Relaxed structures from a DFT study of a Si vacancy near the interface of HfO2/SiO2 on Si0.75Ge0.25(001) strained to Si

They can include metastable forms and reference structures, such as a clean host or a free molecule. Learned potentials proposed many of the starting structures, and made any amorphous part.

A periodic cell (Ge22H4Hf33O130Si99, charge +1, net moment 1 μB), relaxed in r2SCAN:
288
Lattice="10.8885 0 0 0 10.8885 0 1.0626 -0.3853 38.1647" pbc="T T T"
O 2.836 2.73 0.119
Si 4.042 3.828 0.234
O 8.305 8.096 0.173
Si 9.468 9.235 0.214
Si 1.58 1.718 0.333
Si 1.991 7.027 0.29
Si 4.062 9.365 0.314
Si 7.194 6.941 0.415
Si 7.493 1.77 0.489
Si 9.13 3.542 0.509
Si 0.234 8.098 1.518
Ge 2.806 0.026 1.575
Si 8.498 0.015 1.648
Si 5.666 2.733 1.628
Si 3.055 5.472 1.649
Ge 5.575 8.139 1.657
Ge 0.051 2.712 1.786
Ge 8.281 5.347 1.772
Si 4.283 1.339 2.965
Ge 1.541 4.177 3.009
Si 9.798 6.753 2.985
Si 1.503 9.479 2.999
Ge 7.007 9.576 2.989
Si 4.315 6.764 3.133
Si 9.745 1.251 3.196
Si 6.892 4.037 3.173
Si 5.597 -0.004 4.405
Ge 2.913 2.704 4.381
Ge 8.386 8.121 4.377
Si 2.893 8.155 4.407
Si 8.324 2.654 4.472
Si 5.622 5.427 4.548
Si 0.188 5.466 4.465
Si 0.232 10.798 4.5
Si 1.571 1.328 5.82
Si 6.96 1.293 5.812
Si 4.228 4.061 5.826
Si 9.71 4.057 5.802
Si 1.552 6.807 5.803
Si 7.024 6.784 5.848
Si 4.273 9.501 5.801
Si 9.724 9.47 5.816
Si 2.944 0.001 7.189
Ge 5.585 2.666 7.178
Si 11.073 2.695 7.179
Ge 2.883 5.437 7.236
Si 8.39 5.43 7.207
Si 5.646 8.141 7.205
Ge 11.041 8.1 7.225
Ge 8.331 10.799 7.226
Si 9.735 1.325 8.549
Si 4.269 1.315 8.615
Si 1.489 4.052 8.599
Ge 6.973 4.075 8.564
Si 4.322 6.782 8.605
Ge 1.553 9.531 8.571
Si 9.693 6.744 8.662
Si 6.994 9.4 8.673
Si 2.9 2.737 9.926
Si 5.672 -0.038 9.962
Si 11.009 -0.04 9.956
Ge 8.333 2.66 9.982
Si 5.638 5.408 10.023
Si 11.035 5.404 10.043
Ge 2.943 8.14 9.997
Si 8.331 8.005 10.132
Si 1.528 1.348 11.176
Si 4.367 9.508 11.324
Si 6.971 1.299 11.399
Si 4.255 4.064 11.354
Si 9.62 4.051 11.372
Si 1.539 6.784 11.368
Si 9.665 9.509 11.397
Si 6.998 6.542 11.588
Ge 2.995 0.114 12.586
Ge 11.028 2.635 12.631
Si 5.692 2.772 12.717
Si 2.977 5.519 12.722
Si 11.102 8.197 12.708
Si 8.315 -0.025 12.829
Ge 5.682 8.138 12.841
Ge 7.208 4.457 13.64
Ge 1.56 4.076 13.899
Si 1.637 9.614 13.909
Si 9.719 1.321 14.136
Si 4.344 1.391 14.12
Si 9.746 6.925 14.1
Si 4.192 6.905 14.25
Ge 7.017 9.545 14.381
Si 2.645 2.521 15.249
Si 8.7 3.147 15.216
Si 10.932 5.271 15.206
Si 0.534 0.192 15.347
Si 5.923 5.783 15.389
Si 3.241 8.791 15.403
Si 5.056 10.449 15.446
O 1.586 1.376 15.744
Si 8.254 7.89 15.661
O 9.848 4.162 15.792
O 7.044 6.83 15.931
H 0.799 5.926 16.297
O 7.861 2.585 16.495
O 3.055 3.339 16.576
O 11.179 10.26 16.74
O 5.356 5.111 16.75
H 5.312 -0.033 16.856
O 2.465 8.663 16.862
O 8.918 8.129 17.136
Si 1.273 9.39 17.725
Si 7.806 2.734 18.129
Si 2.568 3.448 18.118
O 10.013 5.94 18.131
O 1.034 4.014 18.177
Si 5.323 4.63 18.298
O 6.364 3.404 18.422
Si 9.788 7.525 18.384
O 11.225 8.273 18.419
O 9.201 3.476 18.547
O 3.775 4.361 18.736
O 2.69 1.984 18.762
Si 10.465 4.505 18.77
O 1.983 10.326 18.825
O 7.643 1.337 18.903
O 5.944 5.668 19.381
Si 2.072 0.817 19.684
O 8.998 7.761 19.797
O 0.558 1.31 20.022
O 6.691 10.058 20.07
Si 7.564 0.534 20.316
O 10.689 4.724 20.338
O 9.142 0.244 20.621
Si 6.394 5.234 20.9
O 2.938 0.605 21.017
Si 10.399 1.05 21.205
O 7.835 4.565 21.165
Si 9.197 8.018 21.394
Hf 6.009 8.818 21.428
O 5.28 4.205 21.52
O 6.398 6.691 21.631
O 7.04 1.259 21.662
O 10.371 8.976 21.744
O 3.246 5.782 21.791
O 10.034 2.437 22.035
Hf 9.703 4.479 21.974
O 4.163 8.248 22.018
O 9.322 6.599 22.226
O 7.856 8.603 22.207
O 2.861 3.166 22.286
Si 3.896 4.392 22.309
O 1.56 7.727 22.28
O 11.08 0.308 22.475
Si 3.021 7.208 22.505
O 5.411 10.298 22.679
Hf 3.148 1.061 22.931
O 11.293 4.833 23.271
Hf 0.71 9.257 23.27
O 2.603 9.976 23.421
Hf 7.577 6.656 23.477
Hf 6.589 0.889 23.596
O 4.91 1.978 23.691
O 1.596 1.849 23.871
O 6.472 5.022 23.949
O 3.853 4.62 23.969
Hf 10.444 1.563 24.099
O 8.41 1.998 24.099
O 8.861 4.875 24.077
O 3.353 7.225 24.178
O 5.885 7.631 24.184
Hf 1.856 3.86 24.304
Hf 4.456 9.219 24.25
O 11.467 7.846 24.796
Hf 10.432 6.048 24.866
O 8.735 7.461 24.925
O 10.65 10.625 24.869
O 6.237 10.188 24.984
Hf 7.502 3.618 25.147
Hf 5.042 5.937 25.121
O 3.722 0.363 25.185
O 11.001 3.098 25.393
O 6.587 1.694 25.643
O 1.386 5.501 25.594
Hf 4.55 2.211 25.847
O 2.726 3.033 26.026
O 5.59 4.027 26.064
Hf 2.164 7.336 26.144
O 3.725 8.796 26.152
O 6.706 6.283 26.46
O 3.762 6.039 26.643
O 8.618 9.775 26.645
O 9.796 6.004 26.743
Hf 6.839 -0.229 26.856
Hf 8.306 7.595 26.921
Hf 10.534 10.433 26.924
O 1.467 0.792 26.986
O 7.997 3.763 27.04
O 1.29 9.133 27.005
Hf 3.031 10.489 27.04
O 9.931 1.465 27.16
Hf 0.945 2.731 27.287
O 4.7 0.908 27.48
O 6.499 8.845 27.684
Hf 6.514 4.925 28.029
O 1.947 6.913 28.205
O 9.979 7.949 28.161
O 7.267 1.143 28.303
O 10.391 3.92 28.34
Hf 8.879 2.499 28.511
O 2.245 3.799 28.454
O 4.91 3.681 28.595
Hf 3.384 5.482 28.63
O 8.029 6.176 28.687
Hf 9.961 5.861 28.888
O 5.227 6.406 28.979
O 2.782 9.728 29.002
O 10.628 10.341 29.008
Hf 0.839 8.517 29.116
Hf 5.602 1.882 29.336
O 0.924 1.876 29.491
O 7.301 3.468 29.542
Hf 5.769 8.348 29.518
O 5.412 10.499 29.802
O 3.73 1.514 30.031
Hf 2.36 2.977 30.334
O 11.071 6.942 30.257
O 9.272 1.873 30.408
O 2.905 5.122 30.517
O 7.379 8.208 30.506
Hf 10.901 0.494 30.721
Hf 3.608 10.37 30.659
O 9.539 4.657 30.889
O 4.413 8.48 31.032
O 0.923 9.364 31.026
O 5.857 2.497 31.384
Hf 7.93 3.237 31.531
O 1.949 0.858 31.744
O 1.063 3.691 31.797
Si 10.58 4.501 32.105
Si 7.71 8.405 32.075
O 3.511 3.387 32.206
O 7.078 4.918 32.229
O 9.171 7.845 32.344
Hf 11.162 7.87 32.28
O 9.887 0.089 32.417
O 2.394 7.215 32.404
O 7.462 9.953 32.452
Hf 2.518 5.185 32.593
Si 4.835 2.6 32.656
O 7.817 1.708 32.782
O 11.234 5.816 32.767
O 3.21 9.837 32.847
O 6.506 7.586 32.898
O 4.256 1.121 33.035
Si 8.414 0.242 33.06
Si 2.745 0.474 33.132
O 4.725 5.943 33.082
Hf 4.055 7.952 33.097
O 9.772 3.579 33.213
Si 6.374 5.935 33.232
O 5.43 3.311 34.004
O 11.187 8.701 34.092
O 1.92 0.774 34.455
O 2.438 5.175 34.562
O 8.27 0.05 34.688
O 7.174 5.831 34.658
Si 9.979 3.42 34.869
O 3.418 7.592 34.966
O 11.504 2.874 35.232
O 8.793 2.488 35.421
O 9.63 4.893 35.426
O 9.251 7.446 35.416
O 3.484 2.52 35.502
Si 5.111 2.774 35.523
Si 10.754 8.109 35.518
Si 1.95 1.944 35.583
Si 8.478 6.036 35.613
Si 2.442 6.426 35.58
Si 7.808 1.22 35.697
O 6.195 1.547 35.657
O 11.824 6.954 35.886
O 5.439 3.748 36.802
O 10.802 9.169 36.79
O 1.85 1.244 37.05
O 2.849 5.842 37.056
O 7.865 5.946 37.123
O 8.116 0.747 37.209
H 5.787 9.567 37.286
H 10.699 3.614 37.367
O 4.008 7.889 38.002

A periodic cell (Ge22H4Hf33O130Si99, charge +2), relaxed in r2SCAN:
288
Lattice="10.8885 0 0 0 10.8885 0 1.0626 -0.3853 38.1647" pbc="T T T"
O 2.858 2.738 0.14
Si 4.063 3.836 0.215
O 8.334 8.104 0.192
Si 9.494 9.243 0.194
Si 1.601 1.726 0.314
Si 2.014 7.021 0.27
Si 4.093 9.364 0.273
Si 7.224 6.946 0.392
Si 7.515 1.77 0.463
Si 9.161 3.54 0.47
Si 0.266 8.103 1.509
Ge 2.838 0.023 1.559
Si 8.521 0.024 1.646
Si 5.695 2.74 1.617
Ge 8.319 5.342 1.75
Si 3.075 5.475 1.652
Ge 5.603 8.15 1.65
Ge 0.068 2.724 1.785
Si 4.308 1.341 2.933
Si 9.828 6.746 2.949
Ge 1.566 4.177 2.992
Si 1.53 9.485 2.977
Ge 7.033 9.581 2.97
Si 6.924 4.051 3.143
Si 4.341 6.773 3.113
Si 9.768 1.26 3.184
Si 5.617 0.002 4.402
Ge 2.937 2.697 4.382
Ge 8.417 8.11 4.367
Si 2.919 8.163 4.392
Si 8.348 2.675 4.452
Si 5.654 5.433 4.526
Si 0.201 5.458 4.467
Si 0.262 10.803 4.481
Si 1.587 1.324 5.812
Si 6.983 1.322 5.769
Si 9.73 4.046 5.803
Si 4.265 4.067 5.792
Si 1.578 6.808 5.768
Si 7.047 6.783 5.831
Si 4.29 9.504 5.788
Si 9.754 9.468 5.777
Ge 8.354 -0.068 7.162
Si 2.961 -0.001 7.19
Si 0.201 2.671 7.19
Ge 5.611 2.675 7.173
Ge 2.913 5.431 7.204
Si 8.409 5.43 7.203
Si 5.666 8.143 7.192
Ge 11.077 8.106 7.208
Si 9.742 1.271 8.545
Si 4.288 1.324 8.6
Si 1.521 4.058 8.56
Ge 6.995 4.073 8.559
Si 4.339 6.769 8.577
Si 9.723 6.759 8.624
Ge 1.573 9.53 8.574
Si 7.013 9.471 8.594
Ge 8.335 2.596 9.949
Si 2.924 2.744 9.906
Si 11.019 -0.087 10.005
Si 5.676 -0.036 9.951
Si 5.656 5.422 10.018
Si 11.089 5.403 9.98
Ge 2.96 8.123 9.993
Si 8.382 8.145 9.999
Si 1.55 1.346 11.155
Si 9.67 4.015 11.242
Si 4.373 9.502 11.319
Si 6.98 1.26 11.413
Si 4.261 4.064 11.358
Si 1.543 6.785 11.356
Si 7.061 6.77 11.362
Si 9.731 9.399 11.495
Ge 2.901 0.017 12.554
Ge 11.079 2.656 12.578
Si 5.558 2.633 12.723
Si 8.342 5.304 12.685
Si 2.95 5.502 12.723
Si 8.361 -0.053 12.845
Ge 5.702 8.135 12.796
Si 11.029 7.898 12.902
Si 1.544 9.521 13.896
Ge 1.344 4.295 13.965
Si 4.146 1.356 14.084
Si 9.743 1.374 14.085
Ge 6.833 4.058 14.095
Si 10.114 5.639 14.247
Si 4.179 6.921 14.198
Ge 7.026 9.505 14.374
H 9.366 7.082 15.117
Si 0.499 0.194 15.331
Si 2.483 2.632 15.267
Si 8.667 3.117 15.266
O 9.581 4.505 15.411
Si 3.197 8.789 15.393
Si 5.001 10.451 15.437
Si 5.754 5.751 15.478
O 1.488 1.43 15.74
Si 8.168 7.814 15.829
O 7.024 6.692 15.903
O 3.055 3.346 16.59
O 8.303 2.372 16.657
O 11.173 10.268 16.73
H 5.271 -0.022 16.841
O 5.068 5.402 16.897
O 2.428 8.644 16.853
O 8.788 8.116 17.287
Si 1.259 9.4 17.73
O 6.521 3.602 18.037
O 10.12 5.976 18.104
Si 7.926 2.802 18.185
Si 2.616 3.411 18.157
O 1.11 4.04 18.244
Si 5.34 4.671 18.318
O 11.178 8.331 18.44
Si 9.785 7.521 18.455
O 2.696 1.917 18.726
O 9.281 3.565 18.667
O 3.864 4.213 18.829
Si 10.561 4.578 18.831
O 1.991 10.302 18.837
O 7.528 1.544 19.088
O 5.979 5.618 19.456
Si 2.093 0.79 19.702
O 9.008 7.695 19.872
O 0.59 1.309 20.046
O 6.706 10.113 20.124
Si 7.565 0.592 20.4
O 10.764 4.851 20.393
O 9.157 0.295 20.598
O 2.966 0.598 21.033
Si 6.428 5.231 20.979
Si 10.417 1.069 21.22
O 7.876 4.573 21.218
Si 9.223 8.018 21.455
Hf 6.037 8.843 21.473
O 5.324 4.194 21.592
O 6.433 6.702 21.677
O 10.402 8.989 21.742
O 7.088 1.264 21.779
O 3.286 5.782 21.815
O 10.066 2.461 22.047
Hf 9.751 4.502 22.005
O 4.194 8.251 22.038
O 2.892 3.162 22.311
Si 3.922 4.39 22.347
O 9.362 6.617 22.311
O 1.59 7.732 22.293
O 7.884 8.618 22.253
O 11.072 0.313 22.495
Si 3.05 7.21 22.524
O 5.423 10.309 22.728
Hf 3.183 1.062 22.954
O 11.326 4.839 23.306
Hf 0.733 9.259 23.284
O 2.621 9.981 23.441
Hf 7.598 6.665 23.528
Hf 6.612 0.879 23.684
O 4.934 1.982 23.745
O 1.622 1.841 23.889
O 3.868 4.622 24.004
O 6.496 5.026 23.981
Hf 10.466 1.562 24.123
O 8.889 4.874 24.113
O 8.439 1.998 24.153
O 3.373 7.229 24.2
O 5.902 7.635 24.221
Hf 1.879 3.853 24.336
Hf 4.468 9.218 24.287
O 11.493 7.848 24.81
Hf 10.455 6.054 24.893
O 10.672 10.623 24.89
O 8.759 7.472 24.968
O 6.252 10.171 25.038
Hf 5.061 5.937 25.149
O 3.743 0.355 25.215
Hf 7.53 3.621 25.175
O 11.028 3.093 25.416
O 1.405 5.499 25.626
O 6.612 1.688 25.7
Hf 4.571 2.213 25.885
O 2.746 3.029 26.057
O 5.613 4.026 26.092
Hf 2.181 7.334 26.165
O 3.742 8.789 26.185
O 6.728 6.277 26.485
O 3.781 6.038 26.669
O 8.634 9.776 26.683
O 9.819 6.001 26.771
Hf 6.851 -0.24 26.906
Hf 10.55 10.433 26.942
O 1.483 0.788 27.01
Hf 8.322 7.594 26.956
O 1.303 9.128 27.027
O 8.02 3.76 27.07
Hf 3.047 10.487 27.063
O 9.949 1.464 27.183
Hf 0.961 2.726 27.308
O 4.718 0.898 27.513
O 6.523 8.821 27.714
Hf 6.531 4.918 28.05
O 1.961 6.907 28.229
O 9.994 7.944 28.193
O 7.29 1.132 28.346
O 10.412 3.913 28.367
Hf 8.898 2.495 28.532
O 2.262 3.793 28.479
O 4.925 3.665 28.61
Hf 3.396 5.477 28.645
O 8.047 6.166 28.713
Hf 9.979 5.854 28.906
O 5.242 6.389 29.005
O 2.794 9.717 29.021
O 10.644 10.338 29.029
Hf 0.855 8.513 29.131
Hf 5.619 1.877 29.352
O 0.943 1.867 29.513
Hf 5.787 8.327 29.54
O 7.315 3.461 29.563
O 5.427 10.474 29.816
O 3.752 1.501 30.061
O 11.089 6.936 30.283
O 9.29 1.872 30.435
Hf 2.38 2.964 30.35
O 2.925 5.115 30.539
O 7.401 8.192 30.525
Hf 10.917 0.488 30.736
Hf 3.625 10.355 30.671
O 9.55 4.653 30.906
O 0.942 9.359 31.044
O 4.425 8.461 31.053
O 5.876 2.485 31.401
Hf 7.946 3.229 31.543
O 1.968 0.85 31.765
O 1.078 3.685 31.811
Si 10.596 4.494 32.115
Si 7.725 8.399 32.091
O 3.524 3.377 32.227
O 7.093 4.913 32.237
Hf 11.175 7.859 32.278
O 9.902 0.079 32.435
O 2.405 7.208 32.424
O 9.184 7.843 32.378
O 7.471 9.949 32.461
Hf 2.529 5.179 32.595
Si 4.85 2.592 32.664
O 7.831 1.705 32.812
O 11.246 5.806 32.787
O 6.517 7.582 32.915
O 3.236 9.83 32.868
Si 8.427 0.235 33.066
Si 2.768 0.466 33.145
O 4.276 1.12 33.073
O 4.738 5.933 33.097
Hf 4.072 7.944 33.102
O 9.785 3.57 33.224
Si 6.386 5.93 33.234
O 5.451 3.312 34.009
O 11.223 8.695 34.098
O 1.94 0.766 34.47
O 2.446 5.16 34.574
O 8.283 0.036 34.697
O 7.192 5.825 34.661
Si 9.993 3.413 34.87
O 3.438 7.583 34.986
O 11.519 2.871 35.242
O 8.816 2.48 35.446
O 9.648 4.885 35.44
O 9.277 7.443 35.429
O 3.502 2.522 35.524
Si 5.127 2.774 35.517
Si 10.782 8.102 35.511
Si 1.966 1.948 35.575
Si 8.5 6.033 35.599
Si 2.458 6.417 35.576
Si 7.821 1.213 35.689
O 6.21 1.549 35.677
O 11.847 6.954 35.918
O 5.455 3.758 36.797
O 10.821 9.178 36.783
O 1.861 1.252 37.053
O 2.869 5.822 37.057
O 7.883 5.951 37.117
O 8.124 0.727 37.208
H 5.809 9.556 37.238
H 10.755 3.627 37.346
O 4.044 7.875 37.999

A periodic cell (Ge22H4Hf33O130Si99, charge +3, net moment 1 μB), relaxed in r2SCAN:
288
Lattice="10.8885 0 0 0 10.8885 0 1.0626 -0.3853 38.1647" pbc="T T T"
O 2.872 2.723 0.158
Si 4.072 3.828 0.202
O 8.352 8.087 0.216
Si 9.502 9.235 0.183
Si 1.607 1.719 0.304
Si 2.027 7.016 0.252
Si 4.112 9.359 0.274
Si 7.525 1.764 0.446
Si 7.234 6.932 0.386
Si 9.176 3.534 0.463
Si 0.282 8.101 1.513
Ge 2.853 0.014 1.576
Si 8.531 0.018 1.646
Si 5.711 2.735 1.621
Si 3.084 5.467 1.65
Ge 5.618 8.141 1.668
Ge 0.077 2.715 1.798
Ge 8.334 5.326 1.767
Si 4.331 1.333 2.938
Si 9.845 6.742 2.95
Ge 1.587 4.164 2.992
Si 1.545 9.472 2.992
Ge 7.053 9.572 2.974
Si 4.352 6.758 3.122
Si 9.781 1.244 3.193
Si 6.94 4.031 3.161
Si 5.64 -0.009 4.419
Ge 2.962 2.689 4.401
Si 2.933 8.147 4.41
Ge 8.437 8.106 4.389
Si 8.365 2.652 4.476
Si 0.217 5.447 4.474
Si 5.669 5.42 4.54
Si 0.278 10.793 4.499
Si 1.611 1.313 5.826
Si 7.013 1.289 5.804
Si 9.754 4.037 5.811
Si 4.29 4.053 5.819
Si 1.595 6.786 5.788
Si 7.065 6.769 5.844
Si 4.313 9.49 5.8
Si 9.776 9.459 5.807
Si 2.988 -0.016 7.201
Si 0.232 2.673 7.197
Ge 5.646 2.659 7.196
Ge 2.931 5.415 7.234
Si 8.431 5.415 7.215
Ge 0.201 8.081 7.232
Si 5.686 8.128 7.208
Ge 8.384 10.793 7.222
Si 4.323 1.304 8.616
Si 9.771 1.305 8.565
Si 1.548 4.037 8.6
Ge 7.039 4.053 8.584
Si 4.363 6.757 8.6
Si 7.041 9.406 8.649
Ge 1.601 9.507 8.578
Si 9.739 6.73 8.657
Si 2.966 2.718 9.933
Si 11.064 -0.067 9.966
Si 5.721 -0.047 9.964
Ge 8.407 2.639 10.007
Si 5.687 5.399 10.017
Si 11.094 5.376 10.021
Ge 2.99 8.117 10.006
Si 8.37 8.031 10.09
Si 1.608 1.31 11.18
Si 4.419 9.492 11.326
Si 7.026 1.278 11.418
Si 4.34 4.039 11.372
Si 9.711 4.049 11.383
Si 1.567 6.761 11.364
Si 9.709 9.482 11.405
Si 7.063 6.582 11.51
Ge 3.017 0.045 12.581
Ge 11.123 2.595 12.582
Si 5.664 2.641 12.741
Si 2.979 5.443 12.702
Si 11.087 8.115 12.739
Si 8.354 -0.063 12.849
Ge 5.756 8.131 12.784
Ge 8.313 5.082 13.068
Ge 1.594 4.033 13.93
Si 1.602 9.588 13.906
Si 9.77 1.328 14.094
Si 9.744 6.762 14.117
Si 4.13 6.979 14.11
Si 4.336 1.313 14.151
Ge 7.048 9.484 14.394
Si 8.796 3.167 15.202
Si 2.679 2.495 15.307
Si 11.046 5.266 15.306
Si 0.54 0.191 15.375
Si 3.209 8.82 15.426
Si 5.085 10.396 15.48
Si 5.549 6.186 15.725
Si 8.276 7.797 15.652
O 1.605 1.356 15.776
O 9.943 4.132 15.835
O 7.042 6.688 15.907
O 7.869 2.614 16.41
H 0.961 5.864 16.39
O 3.064 3.337 16.629
O 11.17 10.236 16.742
H 5.345 -0.093 16.89
O 2.446 8.64 16.871
O 4.94 5.566 17.031
O 8.862 8.084 17.137
Si 1.242 9.357 17.751
Si 7.703 2.817 18.055
O 6.281 3.604 18.095
O 9.989 5.912 18.083
Si 2.503 3.382 18.167
O 0.966 3.937 18.179
Si 5.165 4.711 18.427
Si 9.748 7.485 18.39
O 11.183 8.23 18.394
O 9.109 3.497 18.517
O 2.639 1.893 18.73
Si 10.406 4.482 18.767
O 7.404 1.486 18.9
O 3.671 4.28 18.877
O 1.941 10.266 18.867
O 5.86 5.658 19.51
Si 2.032 0.769 19.718
O 8.947 7.718 19.784
O 11.418 1.29 20.039
O 6.623 10.112 20.054
Si 7.463 0.613 20.292
O 10.629 4.731 20.322
O 9.062 0.351 20.498
O 2.91 0.592 21.04
Si 6.367 5.238 21.014
Si 10.321 1.073 21.19
O 7.809 4.564 21.191
Si 9.174 8.025 21.379
Hf 5.988 8.861 21.439
O 5.268 4.181 21.597
O 10.378 8.972 21.647
O 6.986 1.296 21.67
O 6.386 6.715 21.689
O 3.25 5.788 21.796
O 9.997 2.464 22.023
Hf 9.682 4.498 21.997
O 4.149 8.261 22.01
O 9.294 6.623 22.235
O 7.848 8.645 22.187
O 2.829 3.172 22.309
Si 3.866 4.394 22.348
O 1.546 7.729 22.265
O 10.93 0.293 22.473
Si 3.008 7.217 22.501
O 5.375 10.324 22.684
Hf 3.127 1.065 22.959
Hf 0.671 9.254 23.239
O 11.273 4.852 23.27
O 2.552 9.982 23.417
Hf 7.563 6.695 23.512
Hf 6.56 0.913 23.613
O 4.884 2.003 23.711
O 1.541 1.835 23.846
O 3.815 4.633 23.998
O 6.454 5.051 23.953
Hf 10.399 1.556 24.106
O 8.374 2.02 24.094
O 8.841 4.898 24.086
O 3.337 7.24 24.174
O 5.867 7.662 24.209
Hf 1.817 3.854 24.308
Hf 4.427 9.232 24.255
O 11.452 7.851 24.775
Hf 10.416 6.06 24.877
O 8.734 7.494 24.944
O 10.625 10.621 24.871
O 6.208 10.207 24.985
Hf 5.021 5.956 25.127
O 3.691 0.372 25.17
Hf 7.478 3.638 25.152
O 10.974 3.106 25.39
O 1.367 5.506 25.598
O 6.567 1.709 25.655
Hf 4.531 2.229 25.857
O 2.694 3.026 26.021
O 5.567 4.043 26.066
Hf 2.141 7.346 26.136
O 3.702 8.806 26.151
O 6.697 6.285 26.46
O 3.742 6.056 26.646
O 8.591 9.786 26.654
O 9.779 6.009 26.752
Hf 6.808 -0.226 26.86
Hf 8.285 7.609 26.935
Hf 10.508 10.436 26.92
O 1.439 0.796 26.988
O 7.977 3.768 27.044
O 1.264 9.135 26.999
Hf 3.005 10.498 27.033
O 9.907 1.471 27.151
Hf 0.919 2.735 27.282
O 4.676 0.905 27.475
O 6.481 8.837 27.681
Hf 6.495 4.93 28.033
O 1.917 6.913 28.201
O 9.956 7.956 28.169
O 7.246 1.142 28.306
O 10.37 3.919 28.345
O 2.227 3.802 28.45
Hf 8.857 2.5 28.504
O 4.89 3.671 28.589
Hf 3.358 5.49 28.62
O 8.011 6.177 28.696
Hf 9.942 5.863 28.883
O 5.206 6.402 28.98
O 2.761 9.724 28.988
O 10.611 10.345 29.009
Hf 0.822 8.522 29.105
Hf 5.584 1.88 29.328
O 0.911 1.879 29.495
O 7.281 3.469 29.543
Hf 5.758 8.343 29.514
O 5.388 10.484 29.79
O 3.717 1.506 30.038
Hf 2.352 2.976 30.324
O 11.052 6.948 30.262
O 9.252 1.871 30.408
O 2.89 5.126 30.515
O 7.371 8.211 30.505
Hf 3.584 10.359 30.645
Hf 10.888 0.497 30.713
O 9.526 4.651 30.898
O 4.397 8.47 31.031
O 0.928 9.366 31.02
O 5.854 2.48 31.383
Hf 7.92 3.231 31.52
O 1.941 0.856 31.751
O 1.06 3.691 31.797
Si 10.576 4.498 32.103
Si 7.701 8.413 32.07
O 3.51 3.39 32.2
O 7.075 4.912 32.233
Hf 11.152 7.865 32.251
O 9.881 0.085 32.417
O 2.385 7.215 32.408
O 9.162 7.86 32.359
O 7.445 9.96 32.449
Si 4.829 2.597 32.644
Hf 2.51 5.186 32.573
O 7.817 1.718 32.808
O 11.225 5.814 32.768
O 6.499 7.589 32.898
O 3.214 9.837 32.852
Si 8.408 0.243 33.049
Si 2.744 0.472 33.128
O 4.249 1.133 33.067
O 4.721 5.941 33.085
Hf 4.054 7.954 33.077
O 9.781 3.572 33.222
Si 6.369 5.938 33.221
O 5.433 3.313 33.995
O 11.208 8.69 34.084
O 1.925 0.771 34.462
O 2.428 5.163 34.558
O 8.275 0.039 34.684
O 7.177 5.836 34.655
Si 9.987 3.416 34.862
O 3.425 7.591 34.972
O 11.51 2.876 35.252
O 9.637 4.885 35.44
O 9.266 7.444 35.434
O 3.495 2.523 35.532
O 8.815 2.481 35.452
Si 5.119 2.773 35.499
Si 10.774 8.099 35.496
Si 1.959 1.95 35.567
Si 8.489 6.034 35.586
Si 2.449 6.422 35.554
Si 7.816 1.215 35.675
O 6.206 1.553 35.672
O 11.84 6.957 35.92
O 5.452 3.753 36.789
O 10.813 9.174 36.777
O 2.872 5.827 37.042
O 1.861 1.252 37.052
O 7.881 5.948 37.116
O 8.118 0.725 37.2
H 5.832 9.555 37.245
H 10.783 3.641 37.352
O 4.066 7.868 38.006
